Relaxed point defects in Mg2SeS (R-3m)

Each is one defect in a periodic cell, named by the atoms that it adds and removes. Nearby atoms may have rearranged, and its site needn't be the most stable one. Unless it was free, the lattice is the bulk crystal's, which may come from another functional.

One S vacancy (Mg24S11Se12, charge -2), relaxed in r2SCAN:
47
Lattice="-7.5513 2.1799 -6.1665 -1.8878 -7.6295 -6.1665 -9.4391 1.0899 6.1665" pbc="T T T"
S -9.451 -3.269 -9.25
Mg -9.442 -5.45 -7.758
Mg -11.344 -2.193 -7.759
Mg -5.663 -5.452 -7.743
Mg -7.564 -2.186 -7.739
Se -11.344 -4.391 -6.16
Se -15.087 -4.322 -6.181
Se -7.587 -4.383 -6.113
Se -9.452 -1.119 -6.143
Mg -3.778 -6.531 -4.597
Mg -16.988 -3.263 -4.581
Mg -5.657 -3.259 -4.598
Mg -13.207 -3.247 -4.556
Mg -11.345 -0.008 -4.593
Mg -7.54 0.011 -4.6
Mg -7.733 -6.552 -4.378
Mg -9.516 -3.391 -4.368
S -13.233 -5.458 -3.087
S -5.646 -5.436 -3.085
S -15.137 -2.198 -3.061
S -3.776 -2.177 -3.088
S -7.51 -2.129 -3.09
S -11.404 -2.044 -3.085
S -13.139 0.96 -3.089
S -9.405 1.115 -3.112
S -5.653 1.094 -3.091
Mg -11.143 -4.343 -1.799
Mg -15.027 2.309 -1.809
Mg -7.701 -4.408 -1.743
Mg -13.198 -1.077 -1.582
Mg -9.463 -1.088 -1.624
Mg -5.676 -1.089 -1.601
Mg -1.897 -1.094 -1.576
Mg -11.338 2.163 -1.617
Se -11.293 -6.51 -0.059
Se -13.181 -3.27 -0.024
Se -9.405 -3.251 0.015
Se -5.692 -3.282 -0.043
Se -15.09 0.035 -0.03
Se -11.301 0.016 0.035
Se -7.588 -0.013 -0.022
Se -3.811 0.007 0.019
Mg -11.315 -2.176 1.593
Mg -7.53 -2.177 1.617
Mg -13.199 1.111 1.585
Mg -9.296 1.141 1.732
S -9.482 -1.135 3.085

One S vacancy (Mg24S11Se12, charge -1, atomic moments summing to 0.3 μB), relaxed in r2SCAN:
47
Lattice="-7.5513 2.1799 -6.1665 -1.8878 -7.6295 -6.1665 -9.4391 1.0899 6.1665" pbc="T T T"
S -9.442 -3.269 -9.252
Mg -9.442 -5.449 -7.757
Mg -5.664 -5.45 -7.752
Mg -11.334 -2.184 -7.764
Mg -7.556 -2.179 -7.751
Se -11.337 -4.371 -6.165
Se -15.094 -4.343 -6.176
Se -7.575 -4.371 -6.122
Se -9.444 -1.115 -6.149
Mg -3.776 -6.533 -4.588
Mg -16.989 -3.265 -4.582
Mg -13.209 -3.254 -4.56
Mg -5.65 -3.259 -4.591
Mg -11.345 -0.006 -4.584
Mg -7.547 0.005 -4.588
Mg -7.683 -6.535 -4.424
Mg -9.498 -3.373 -4.423
S -13.227 -5.453 -3.087
S -5.653 -5.441 -3.087
S -15.126 -2.192 -3.079
S -7.538 -2.161 -3.089
S -3.776 -2.177 -3.087
S -11.377 -2.088 -3.086
S -13.166 1.004 -3.087
S -9.417 1.108 -3.096
S -5.662 1.095 -3.087
Mg -11.196 -4.359 -1.75
Mg -15.046 2.289 -1.751
Mg -7.659 -4.411 -1.702
Mg -13.199 -1.078 -1.59
Mg -9.455 -1.085 -1.615
Mg -5.672 -1.088 -1.599
Mg -1.901 -1.095 -1.582
Mg -11.335 2.17 -1.614
Se -11.304 -6.523 -0.05
Se -13.19 -3.277 -0.023
Se -9.424 -3.262 -0.004
Se -5.693 -3.283 -0.035
Se -15.099 0.03 -0.024
Se -11.299 0.019 0.027
Se -7.568 -0.002 -0.003
Se -3.802 0.014 0.016
Mg -11.321 -2.176 1.592
Mg -7.537 -2.179 1.607
Mg -13.21 1.1 1.59
Mg -9.334 1.146 1.693
S -9.454 -1.104 3.081

One Se vacancy (Mg24S12Se11, charge +2), relaxed in r2SCAN:
47
Lattice="-7.5513 2.1799 -6.1665 -1.8878 -7.6295 -6.1665 -9.4391 1.0899 6.1665" pbc="T T T"
S -9.444 -3.307 -9.305
Mg -9.441 -5.455 -7.772
Mg -5.653 -5.46 -7.754
Mg -7.553 -2.174 -7.756
Mg -11.335 -2.171 -7.746
Se -7.553 -4.364 -6.174
Se -3.734 -4.435 -6.169
Se -11.333 -4.349 -6.17
Se -9.374 -0.995 -6.194
Se -5.705 -1.023 -6.169
Se -15.214 -4.364 -6.145
Mg -7.547 -6.533 -4.588
Mg -13.215 -3.26 -4.59
Mg -9.429 -3.274 -4.588
Mg -5.704 -3.297 -4.588
Mg -11.298 0.014 -4.613
Mg -3.944 -6.443 -4.405
Mg -16.823 -3.177 -4.382
Mg -7.547 -0.198 -4.407
S -3.836 -2.22 -3.151
S -9.376 1.121 -3.153
S -11.297 -2.122 -3.137
S -13.149 1.082 -3.139
S -5.695 1.099 -3.137
S -13.178 -5.465 -3.035
S -9.497 -5.489 -3.022
S -5.724 -5.448 -3.035
S -7.577 -2.236 -3.037
S -15.036 -2.147 -3.023
Mg -11.327 -4.163 -1.768
Mg -2.053 -1.188 -1.789
Mg -14.93 2.074 -1.768
Mg -7.575 -4.374 -1.564
Mg -13.171 -1.068 -1.583
Mg -9.446 -1.093 -1.582
Mg -5.655 -1.104 -1.582
Mg -11.329 2.169 -1.584
Se -9.498 -3.372 0.021
Se -5.665 -3.272 -0.001
Se -11.321 0.001 0
Se -7.541 -0.017 -0.004
Se -3.658 0.003 -0.028
Mg -11.321 -2.192 1.581
Mg -7.542 -2.192 1.578
Mg -13.222 1.092 1.58
Mg -9.434 1.09 1.598
S -9.434 -1.056 3.13

One Se vacancy (Mg24S12Se11, charge -2), relaxed in r2SCAN:
47
Lattice="-7.5513 2.1799 -6.1665 -1.8878 -7.6295 -6.1665 -9.4391 1.0899 6.1665" pbc="T T T"
S -9.403 -3.262 -9.242
Mg -9.446 -5.45 -7.792
Mg -5.669 -5.414 -7.794
Mg -11.326 -2.17 -7.802
Mg -7.521 -2.208 -7.784
Se -11.355 -4.347 -6.164
Se -9.455 -1.122 -6.185
Se -15.133 -4.361 -6.134
Se -7.588 -4.395 -6.137
Mg -17.352 -3.422 -4.86
Mg -3.563 -6.549 -4.809
Mg -7.491 0.143 -4.83
Mg -11.317 0.001 -4.557
Mg -7.539 -6.565 -4.521
Mg -13.23 -3.27 -4.525
Mg -9.46 -3.271 -4.516
Mg -5.671 -3.278 -4.532
S -9.381 1.12 -3.155
S -5.673 -5.446 -3.08
S -15.065 -2.164 -3.082
S -11.323 -2.174 -3.083
S -7.55 -2.19 -3.091
S -3.805 -2.199 -3.088
S -13.2 1.083 -3.092
S -5.677 1.129 -3.136
S -13.196 -5.492 -3.037
S -9.494 -5.483 -3.018
Mg -9.414 -1.094 -1.656
Mg -7.556 -4.364 -1.615
Mg -13.201 -1.086 -1.641
Mg -5.644 -1.091 -1.649
Mg -11.337 2.201 -1.65
Mg -15.314 2.185 -1.363
Mg -11.384 -4.512 -1.341
Mg -1.537 -0.953 -1.325
Se -5.661 -3.271 -0.004
Se -13.273 -3.165 0
Se -9.418 -3.243 0.011
Se -15.04 -0.11 -0.005
Se -11.286 0.031 -0.036
Se -7.519 -0.017 -0.01
Se -3.74 -0.003 -0.038
Mg -11.351 -2.159 1.612
Mg -7.547 -2.196 1.63
Mg -13.205 1.05 1.62
Mg -9.428 1.086 1.62
S -9.47 -1.103 3.07

One Se vacancy (Mg24S12Se11, charge -1, atomic moments summing to 0.3 μB), loosely relaxed in r2SCAN:
47
Lattice="-7.5513 2.1799 -6.1665 -1.8878 -7.6295 -6.1665 -9.4391 1.0899 6.1665" pbc="T T T"
S -9.419 -3.275 -9.264
Mg -9.437 -5.45 -7.782
Mg -5.662 -5.425 -7.778
Mg -11.323 -2.17 -7.8
Mg -7.527 -2.199 -7.775
Se -15.106 -4.362 -6.152
Se -11.337 -4.346 -6.17
Se -5.62 -1.169 -6.169
Se -9.442 -1.102 -6.183
Se -7.571 -4.381 -6.148
Mg -3.602 -6.574 -4.766
Mg -17.21 -3.384 -4.757
Mg -7.503 0.146 -4.767
Mg -11.323 -0.002 -4.557
Mg -7.543 -6.553 -4.534
Mg -13.226 -3.271 -4.538
Mg -9.444 -3.267 -4.534
Mg -5.655 -3.271 -4.548
S -13.206 -5.474 -3.06
S -5.655 -5.458 -3.091
S -15.104 -2.185 -3.096
S -11.324 -2.192 -3.081
S -7.55 -2.17 -3.093
S -3.768 -2.179 -3.076
S -13.218 1.093 -3.083
S -9.389 1.114 -3.141
S -5.667 1.111 -3.114
S -9.484 -5.478 -3.032
Mg -7.55 -4.363 -1.615
Mg -13.218 -1.094 -1.625
Mg -9.432 -1.098 -1.639
Mg -5.648 -1.092 -1.635
Mg -11.332 2.188 -1.638
Mg -11.372 -4.519 -1.4
Mg -1.674 -0.986 -1.424
Mg -15.276 2.211 -1.403
Se -9.432 -3.263 0.008
Se -5.661 -3.271 -0.004
Se -13.253 -3.195 -0.004
Se -11.303 0.016 -0.024
Se -7.537 -0.019 -0.003
Se -3.768 -0.003 -0.022
Mg -11.346 -2.167 1.601
Mg -7.552 -2.195 1.628
Mg -13.212 1.062 1.605
Mg -9.437 1.086 1.609
S -9.455 -1.089 3.092

One interstitial S atom (Mg24S13Se12, charge -2), loosely relaxed in r2SCAN:
49
Lattice="-7.5513 2.1799 -6.1665 -1.8878 -7.6295 -6.1665 -9.4391 1.0899 6.1665" pbc="T T T"
S -9.426 -3.25 -9.247
Mg -9.439 -5.45 -7.81
Mg -5.607 -5.409 -7.765
Mg -7.487 -2.154 -7.765
Mg -11.401 -2.275 -7.71
Se -15.075 -4.363 -6.151
Se -11.323 -4.413 -6.187
Se -7.561 -4.369 -6.184
Se -9.422 -1.094 -6.209
Se -3.778 -4.295 -6.081
Se -13.294 -1.138 -6.06
Se -5.607 -1.128 -6.077
Mg -7.589 -6.577 -4.586
Mg -3.756 -6.501 -4.603
Mg -9.487 -3.289 -4.587
Mg -11.278 0.025 -4.591
Mg -7.508 -0.004 -4.603
Mg -16.963 -3.256 -4.542
Mg -5.762 -3.332 -4.546
Mg -13.189 -3.209 -4.537
S -11.279 -2.12 -3.203
S -13.136 1.096 -3.201
S -9.319 1.158 -3.23
S -5.749 -5.591 -3.107
S -9.413 -5.437 -3.097
S -7.708 -2.188 -3.111
S -5.639 1.085 -3.076
S -15.14 -2.2 -3.037
S -13.087 -4.944 -2.918
S -4.411 -2.553 -2.809
Mg -13.21 -1.09 -1.699
Mg -9.436 -1.057 -1.737
Mg -11.295 2.158 -1.734
Mg -7.528 -4.347 -1.633
Mg -11.26 -4.229 -1.574
Mg -14.952 2.169 -1.573
Mg -5.774 -1.114 -1.545
Mg -1.831 -1.06 -1.424
Se -11.286 0.019 -0.511
Se -11.262 -6.504 -0.011
Se -9.431 -3.248 0.019
Se -7.589 0.027 -0.023
Se -3.77 0.012 -0.043
Mg -11.341 -2.258 1.571
Mg -7.486 -2.191 1.629
Mg -13.287 1.13 1.568
Mg -9.53 1.03 1.742
S -11.512 -0.102 2.443
S -8.941 -1.23 3.249

One interstitial S atom (Mg24S13Se12, charge -1, atomic moments summing to 0.6 μB), loosely relaxed in r2SCAN:
49
Lattice="-7.5513 2.1799 -6.1665 -1.8878 -7.6295 -6.1665 -9.4391 1.0899 6.1665" pbc="T T T"
S -9.41 -3.232 -9.267
Mg -9.417 -5.44 -7.824
Mg -5.598 -5.449 -7.786
Mg -7.516 -2.127 -7.786
Mg -11.292 -2.307 -7.672
Se -11.295 -4.376 -6.174
Se -7.56 -4.367 -6.217
Se -18.787 -4.31 -6.151
Se -15.056 -4.3 -6.191
Se -9.417 -1.063 -6.225
Se -13.273 -1.125 -5.982
Mg -5.77 -3.334 -4.727
Mg -7.561 -6.576 -4.577
Mg -3.761 -6.501 -4.582
Mg -9.473 -3.264 -4.577
Mg -11.289 0.02 -4.596
Mg -7.508 -0.01 -4.583
Mg -16.928 -3.236 -4.542
Mg -13.182 -3.216 -4.51
S -2.763 -1.595 -3.472
S -9.342 1.144 -3.18
S -5.736 -5.648 -3.141
S -9.402 -5.431 -3.102
S -13.058 -5.208 -3.055
S -11.312 -2.115 -3.105
S -7.757 -2.147 -3.14
S -13.15 1.067 -3.104
S -5.614 1.092 -3.1
S -15.118 -2.191 -3.015
S -4.708 -2.722 -2.733
Mg -7.407 -4.279 -1.703
Mg -9.426 -1.048 -1.688
Mg -11.282 2.166 -1.689
Mg -11.233 -4.279 -1.624
Mg -13.171 -1.067 -1.608
Mg -14.984 2.217 -1.624
Mg -5.754 -1.001 -1.506
Mg -1.702 -0.984 -1.475
Se -11.192 0.075 -0.222
Se -3.74 0.003 -0.059
Se -9.363 -3.262 -0.024
Se -13.171 -3.229 0.026
Se -15.044 0.013 0.026
Se -7.546 0.033 -0.008
Mg -11.156 -2.232 1.474
Mg -13.175 1.262 1.474
Mg -7.488 -2.181 1.656
Mg -9.511 1.046 1.666
S -9.151 -1.078 3.111

One interstitial Se atom (Mg24S12Se13, charge -2), relaxed in r2SCAN:
49
Lattice="-7.5513 2.1799 -6.1665 -1.8878 -7.6295 -6.1665 -9.4391 1.0899 6.1665" pbc="T T T"
S -9.428 -3.272 -9.234
Mg -9.448 -5.456 -7.8
Mg -5.614 -5.413 -7.771
Mg -7.494 -2.154 -7.772
Mg -11.393 -2.28 -7.704
Se -11.327 -4.417 -6.192
Se -7.566 -4.369 -6.187
Se -18.783 -4.307 -6.158
Se -15.074 -4.336 -6.167
Se -9.424 -1.117 -6.197
Se -3.8 -4.303 -6.087
Se -5.623 -1.141 -6.087
Se -13.292 -1.137 -6.05
Mg -7.594 -6.573 -4.584
Mg -3.759 -6.502 -4.601
Mg -9.488 -3.296 -4.584
Mg -5.766 -3.33 -4.556
Mg -11.279 0.025 -4.581
Mg -7.51 -0.009 -4.602
Mg -16.954 -3.248 -4.531
Mg -13.186 -3.211 -4.535
S -11.274 -2.126 -3.213
S -13.139 1.103 -3.212
S -9.311 1.162 -3.236
S -5.745 -5.599 -3.115
S -9.4 -5.43 -3.084
S -7.718 -2.181 -3.116
S -5.66 1.099 -3.068
S -15.145 -2.204 -3.037
S -13.082 -4.929 -2.903
S -4.442 -2.567 -2.79
Mg -7.492 -4.329 -1.654
Mg -13.224 -1.099 -1.717
Mg -9.44 -1.055 -1.746
Mg -11.294 2.154 -1.743
Mg -11.253 -4.221 -1.573
Mg -14.942 2.171 -1.573
Mg -5.778 -1.101 -1.537
Mg -1.813 -1.049 -1.314
Se -11.308 0.003 -0.532
Se -9.401 -3.261 -0.002
Se -7.597 0.024 -0.026
Se -3.79 0.023 -0.03
Mg -11.313 -2.363 1.517
Mg -13.37 1.196 1.525
Mg -7.484 -2.19 1.631
Mg -9.443 1.078 1.742
Se -11.526 -0.113 2.441
S -8.922 -1.233 3.26

One interstitial Se atom (Mg24S12Se13, charge -1, atomic moments summing to 0.6 μB), relaxed in r2SCAN:
49
Lattice="-7.5513 2.1799 -6.1665 -1.8878 -7.6295 -6.1665 -9.4391 1.0899 6.1665" pbc="T T T"
S -9.402 -3.238 -9.269
Mg -5.603 -5.456 -7.787
Mg -9.424 -5.443 -7.831
Mg -7.524 -2.127 -7.787
Mg -11.243 -2.314 -7.664
Se -11.287 -4.384 -6.172
Se -7.575 -4.376 -6.224
Se -15.054 -4.251 -6.218
Se -9.418 -1.059 -6.22
Se -18.758 -4.293 -6.128
Se -13.256 -1.115 -5.929
Mg -5.757 -3.328 -4.798
Mg -7.566 -6.582 -4.577
Mg -3.761 -6.505 -4.575
Mg -9.48 -3.265 -4.577
Mg -11.291 0.019 -4.574
Mg -7.512 -0.008 -4.575
Mg -16.908 -3.224 -4.537
Mg -13.179 -3.218 -4.497
Se -2.859 -1.652 -3.443
S -5.732 -5.712 -3.166
S -7.809 -2.111 -3.164
S -9.344 1.143 -3.184
S -9.393 -5.425 -3.107
S -13.057 -5.225 -3.059
S -11.319 -2.121 -3.083
S -13.158 1.064 -3.082
S -5.615 1.103 -3.103
S -15.125 -2.195 -3.001
S -4.885 -2.825 -2.677
Mg -7.3 -4.217 -1.753
Mg -9.436 -1.042 -1.68
Mg -11.282 2.155 -1.681
Mg -11.215 -4.287 -1.638
Mg -13.169 -1.066 -1.607
Mg -14.982 2.237 -1.637
Mg -5.737 -0.956 -1.498
Mg -1.664 -0.962 -1.421
Se -11.191 0.076 -0.186
Se -9.319 -3.285 -0.052
Se -3.737 -0.001 -0.054
Se -13.167 -3.245 0.007
Se -15.055 0.024 0.008
Se -7.55 0.044 -0.005
Mg -11.119 -2.292 1.424
Mg -13.206 1.324 1.424
Mg -7.487 -2.177 1.67
Mg -9.474 1.068 1.669
S -9.164 -1.068 3.108

One interstitial Mg atom (Mg25S12Se12, charge +2), loosely relaxed in r2SCAN:
49
Lattice="-7.5513 2.1799 -6.1665 -1.8878 -7.6295 -6.1665 -9.4391 1.0899 6.1665" pbc="T T T"
S -9.436 -3.316 -9.222
Mg -9.493 -5.486 -7.756
Mg -5.697 -5.438 -7.748
Mg -11.321 -2.216 -7.742
Mg -7.553 -2.221 -7.745
Se -18.868 -4.358 -6.166
Se -11.343 -4.38 -6.177
Se -7.599 -4.392 -6.19
Se -3.767 -4.424 -6.179
Se -15.102 -4.33 -6.191
Se -9.424 -1.097 -6.188
Se -5.71 -1.056 -6.178
Mg -7.568 -6.581 -4.603
Mg -17.024 -3.291 -4.587
Mg -13.183 -3.257 -4.618
Mg -9.481 -3.268 -4.603
Mg -11.29 0.017 -4.628
Mg -3.781 -6.592 -4.547
Mg -7.597 0.017 -4.546
Mg -6.045 -3.493 -4.423
S -5.671 -5.492 -3.064
S -13.174 -5.404 -3.052
S -9.415 -5.437 -3.092
S -15.136 -2.202 -3.121
S -11.307 -2.184 -3.115
S -7.589 -2.171 -3.063
S -13.208 1.106 -3.116
S -9.455 1.078 -3.084
S -5.695 1.105 -3.06
S -3.756 -2.18 -3.046
Mg -13.231 -1.099 -2.022
Mg -11.267 -4.361 -1.623
Mg -7.537 -4.351 -1.581
Mg -9.443 -1.108 -1.62
Mg -5.688 -1.071 -1.577
Mg -1.847 -1.07 -1.577
Mg -15.071 2.23 -1.624
Mg -11.343 2.183 -1.622
Se -9.416 -3.283 -0.022
Se -5.642 -3.26 -0.02
Se -11.274 0.032 0.005
Se -7.575 -0.008 -0.011
Se -3.771 0.009 -0.022
Mg -13.216 -1.096 0.806
Mg -7.524 -2.163 1.547
Mg -9.391 1.114 1.64
Mg -10.956 -2.382 1.779
Mg -13.196 1.511 1.765
S -9.375 -1.082 3.116

One interstitial Mg atom (Mg25S12Se12, charge +1, atomic moments summing to 0.3 μB), loosely relaxed in r2SCAN:
49
Lattice="-7.5513 2.1799 -6.1665 -1.8878 -7.6295 -6.1665 -9.4391 1.0899 6.1665" pbc="T T T"
S -9.422 -3.304 -9.217
Mg -9.492 -5.483 -7.758
Mg -11.324 -2.193 -7.767
Mg -5.681 -5.427 -7.736
Mg -7.538 -2.21 -7.736
Se -3.734 -4.484 -6.16
Se -11.335 -4.362 -6.186
Se -7.619 -4.4 -6.192
Se -15.102 -4.334 -6.188
Se -9.441 -1.103 -6.189
Se -5.751 -0.998 -6.153
Mg -7.564 -6.581 -4.601
Mg -17.027 -3.292 -4.586
Mg -13.182 -3.265 -4.613
Mg -9.48 -3.265 -4.602
Mg -11.29 0.019 -4.626
Mg -3.779 -6.589 -4.543
Mg -7.598 0.019 -4.543
Mg -6.041 -3.486 -4.438
S -5.686 -5.499 -3.056
S -13.189 -5.412 -3.058
S -9.415 -5.44 -3.091
S -15.15 -2.212 -3.131
S -11.294 -2.181 -3.127
S -7.606 -2.179 -3.054
S -3.714 -2.144 -3.063
S -13.196 1.11 -3.124
S -9.453 1.078 -3.08
S -5.685 1.12 -3.049
Mg -13.235 -1.111 -2.012
Mg -11.278 -4.358 -1.626
Mg -7.536 -4.355 -1.582
Mg -9.455 -1.102 -1.607
Mg -5.671 -1.082 -1.599
Mg -1.845 -1.069 -1.574
Mg -15.074 2.213 -1.624
Mg -11.342 2.165 -1.607
Se -11.308 -6.531 -0.002
Se -9.41 -3.287 -0.023
Se -5.642 -3.26 -0.012
Se -7.553 -0.011 -0.018
Se -3.783 0.005 -0.022
Se -11.241 0.041 0.058
Mg -13.256 -1.116 0.748
Mg -7.527 -2.161 1.555
Mg -9.385 1.117 1.639
Mg -10.972 -2.376 1.757
Mg -13.208 1.492 1.761
S -9.389 -1.095 3.109

S in place of one Mg atom (Mg23S13Se12, charge +2), loosely relaxed in r2SCAN:
48
Lattice="-7.5513 2.1799 -6.1665 -1.8878 -7.6295 -6.1665 -9.4391 1.0899 6.1665" pbc="T T T"
S -9.438 -3.186 -9.307
Mg -5.641 -5.542 -7.825
Mg -11.275 -2.11 -7.84
Mg -7.621 -2.114 -7.824
S -9.445 -5.448 -7.376
Se -11.21 -4.437 -6.295
Se -7.701 -4.447 -6.276
Se -15.023 -4.351 -6.186
Se -3.852 -4.372 -6.162
Se -5.714 -1.151 -6.166
Se -9.439 -1.105 -6.166
Mg -11.345 -0.01 -4.606
Mg -7.484 -6.571 -4.464
Mg -3.743 -6.554 -4.543
Mg -17.028 -3.293 -4.532
Mg -9.432 -3.193 -4.465
Mg -7.547 0.036 -4.54
Mg -13.382 -3.189 -4.431
Mg -5.495 -3.171 -4.426
S -13.183 -5.424 -3.118
S -9.434 -5.444 -3.137
S -5.663 -5.412 -3.111
S -11.38 -2.219 -3.121
S -7.522 -2.2 -3.108
S -3.696 -2.135 -3.07
S -9.519 1.045 -3.133
S -5.587 1.045 -3.141
S -13.277 1.063 -3.121
S -15.164 -2.213 -3.018
Mg -9.511 -1.089 -1.695
Mg -5.58 -1.08 -1.674
Mg -11.365 2.12 -1.697
Mg -11.331 -4.353 -1.6
Mg -7.55 -4.36 -1.623
Mg -13.237 -1.103 -1.551
Mg -1.856 -1.071 -1.571
Mg -15.098 2.174 -1.599
Se -7.562 0.143 -0.128
Se -11.294 -6.52 -0.025
Se -5.671 -3.274 -0.011
Se -9.394 -3.202 -0.019
Se -11.319 0.008 -0.03
Se -3.792 0.009 0
Mg -11.314 -2.167 1.555
Mg -13.2 1.095 1.554
Mg -7.565 -2.362 1.733
Mg -9.498 1.054 1.695
S -9.4 -1.077 3.049

S in place of one Mg atom (Mg23S13Se12, charge -2), loosely relaxed in r2SCAN:
48
Lattice="-7.5513 2.1799 -6.1665 -1.8878 -7.6295 -6.1665 -9.4391 1.0899 6.1665" pbc="T T T"
S -8.691 -2.882 -9.552
S -10.14 -4.01 -8.729
Mg -5.744 -5.481 -7.747
Mg -11.451 -2.254 -7.656
Mg -7.398 -2.177 -7.623
Se -15.086 -4.395 -6.191
Se -9.43 -1.158 -6.201
Se -3.757 -4.432 -6.094
Se -7.504 -4.347 -6.128
Se -7.557 2.16 -6.093
Se -11.495 -4.402 -5.955
Mg -7.631 -6.545 -4.605
Mg -16.835 -3.417 -4.622
Mg -9.458 -3.345 -4.625
Mg -5.694 -3.327 -4.557
Mg -11.391 -0.103 -4.569
Mg -3.918 -6.688 -4.545
Mg -13.208 -3.313 -4.476
Mg -7.579 0.038 -4.45
S -9.665 0.867 -3.16
S -5.826 -5.507 -3.072
S -3.768 -2.286 -3.059
S -14.931 -2.2 -3.057
S -7.531 -2.177 -3.102
S -5.557 1.019 -3.145
S -13.241 1.064 -3.06
S -13.247 -5.524 -2.98
S -9.457 -5.443 -3.04
S -11.312 -2.26 -3.041
Mg -11.332 -4.391 -1.563
Mg -7.569 -4.365 -1.627
Mg -1.89 -1.151 -1.576
Mg -13.171 -1.126 -1.593
Mg -9.396 -1.075 -1.61
Mg -5.729 -1.04 -1.602
Mg -11.273 2.142 -1.62
Mg -15.088 2.182 -1.59
Se -9.372 -3.243 -0.1
Se -5.687 -3.277 0.002
Se -3.81 -0.055 -0.003
Se -15.064 0.004 0.029
Se -11.351 -0.009 0.019
Se -7.568 -0.036 0.042
Mg -11.356 -2.063 1.519
Mg -7.562 -2.137 1.6
Mg -9.402 1.089 1.625
Mg -13.198 1.062 1.666
S -9.375 -0.978 3.115

S in place of one Mg atom (Mg23S13Se12, charge -4), relaxed in r2SCAN:
48
Lattice="-7.5513 2.1799 -6.1665 -1.8878 -7.6295 -6.1665 -9.4391 1.0899 6.1665" pbc="T T T"
Mg -11.098 -4.451 -10.479
S -9.067 -2.649 -9.657
S -10.168 -4.906 -8.304
Mg -10.913 -2.663 -7.885
Mg -7.569 -2.228 -7.763
Mg -5.766 -5.506 -7.695
Se -9.461 -1.188 -6.282
Se -3.786 -4.357 -6.152
Se -5.693 -1.076 -6.189
Se -15.182 -4.314 -6.109
Se -7.486 -4.349 -6.061
Se -7.59 2.164 -6.129
Se -11.568 -4.23 -5.673
Mg -11.566 -0.178 -4.674
Mg -7.56 -6.581 -4.579
Mg -9.432 -3.288 -4.567
Mg -17.058 -3.296 -4.49
Mg -5.633 -3.325 -4.536
Mg -7.552 0.026 -4.471
Mg -13.4 -3.251 -4.381
S -9.752 0.54 -3.42
S -7.503 -2.201 -3.124
S -3.802 -2.146 -3.124
S -13.315 1.047 -3.102
S -5.557 1.013 -3.141
S -5.67 -5.522 -3.039
S -9.39 -5.427 -3.028
S -11.432 -2.255 -2.961
S -15.121 -2.145 -3.03
S -13.284 -5.491 -2.936
Mg -9.408 -1.11 -1.654
Mg -10.53 2.176 -1.663
Mg -11.369 -4.368 -1.564
Mg -7.507 -4.409 -1.611
Mg -13.228 -1.056 -1.595
Mg -1.955 -1.136 -1.595
Mg -5.68 -1.027 -1.589
Mg -15.05 2.198 -1.591
Se -5.728 -3.289 -0.062
Se -9.389 -3.234 -0.143
Se -11.352 0.182 -0.073
Se -7.582 -0.012 0.018
Se -3.785 -0.028 0.036
Mg -11.301 -1.862 1.4
Mg -7.592 -2.11 1.562
Mg -13.227 1.128 1.627
Mg -9.356 1.153 1.635
S -9.394 -0.869 3.11

S in place of one Mg atom (Mg23S13Se12, charge +1, atomic moments summing to 0.7 μB), relaxed in r2SCAN:
48
Lattice="-7.5513 2.1799 -6.1665 -1.8878 -7.6295 -6.1665 -9.4391 1.0899 6.1665" pbc="T T T"
S -9.429 -3.194 -9.303
Mg -11.27 -2.125 -7.857
Mg -5.694 -5.492 -7.759
Mg -7.603 -2.185 -7.758
S -9.571 -5.523 -7.37
Se -11.21 -4.451 -6.275
Se -15.022 -4.339 -6.183
Se -9.439 -1.104 -6.19
Se -7.458 -4.306 -6.081
Mg -11.369 -0.024 -4.636
Mg -3.742 -6.563 -4.536
Mg -7.469 -6.499 -4.516
Mg -17.038 -3.297 -4.526
Mg -9.362 -3.217 -4.515
Mg -5.575 -3.218 -4.525
Mg -7.555 0.043 -4.535
Mg -13.378 -3.204 -4.429
S -9.608 0.993 -3.216
S -13.202 -5.435 -3.112
S -9.433 -5.445 -3.116
S -5.633 -5.444 -3.067
S -11.373 -2.243 -3.144
S -7.532 -2.155 -3.066
S -3.736 -2.157 -3.102
S -13.294 1.083 -3.145
S -5.591 1.058 -3.137
S -15.151 -2.207 -3.019
Mg -9.512 -1.089 -1.709
Mg -5.588 -1.067 -1.69
Mg -11.365 2.118 -1.709
Mg -11.325 -4.354 -1.605
Mg -7.542 -4.353 -1.623
Mg -13.231 -1.099 -1.556
Mg -1.876 -1.082 -1.588
Mg -15.096 2.179 -1.605
Se -7.576 0.149 -0.109
Se -11.302 -6.525 -0.024
Se -13.206 -3.285 -0.011
Se -5.669 -3.272 -0.012
Se -9.383 -3.207 -0.015
Se -15.113 0.015 -0.012
Se -11.313 0.011 -0.037
Se -3.789 0.008 -0.023
Mg -11.314 -2.186 1.566
Mg -13.215 1.104 1.565
Mg -7.577 -2.352 1.737
Mg -9.503 1.053 1.708
S -9.422 -1.087 3.054

S in place of one Mg atom (Mg23S13Se12, charge -1, atomic moments summing to 0.6 μB), loosely relaxed in r2SCAN:
48
Lattice="-7.5513 2.1799 -6.1665 -1.8878 -7.6295 -6.1665 -9.4391 1.0899 6.1665" pbc="T T T"
S -8.805 -2.935 -9.463
S -10.114 -4.186 -8.583
Mg -5.739 -5.467 -7.751
Mg -11.485 -2.184 -7.715
Mg -7.371 -2.168 -7.61
Se -15.061 -4.381 -6.188
Se -9.445 -1.163 -6.207
Se -11.412 -4.399 -6.077
Se -3.762 -4.433 -6.095
Se -7.502 -4.338 -6.113
Se -7.561 2.165 -6.083
Mg -3.952 -6.684 -4.554
Mg -7.624 -6.54 -4.617
Mg -16.826 -3.414 -4.599
Mg -9.413 -3.311 -4.583
Mg -5.692 -3.31 -4.566
Mg -11.386 -0.089 -4.592
Mg -13.205 -3.263 -4.509
Mg -7.566 0.031 -4.467
S -9.652 0.89 -3.168
S -13.191 -5.497 -3.056
S -5.794 -5.495 -3.076
S -11.311 -2.256 -3.06
S -3.772 -2.271 -3.062
S -14.956 -2.199 -3.056
S -7.542 -2.179 -3.077
S -5.546 1.03 -3.144
S -13.243 1.069 -3.072
S -9.456 -5.451 -3.042
Mg -11.333 2.121 -1.654
Mg -11.337 -4.395 -1.566
Mg -7.58 -4.369 -1.614
Mg -13.177 -1.125 -1.595
Mg -9.398 -1.076 -1.593
Mg -1.878 -1.139 -1.575
Mg -5.732 -1.023 -1.609
Mg -15.092 2.177 -1.585
Se -9.411 -3.274 -0.023
Se -5.698 -3.273 0.001
Se -3.808 -0.052 -0.036
Se -15.051 0.016 0.038
Se -11.338 -0.01 0.009
Se -7.569 -0.042 0.041
Mg -11.372 -2.063 1.531
Mg -7.568 -2.14 1.61
Mg -9.376 1.048 1.619
Mg -13.19 1.079 1.656
S -9.401 -1.027 3.126
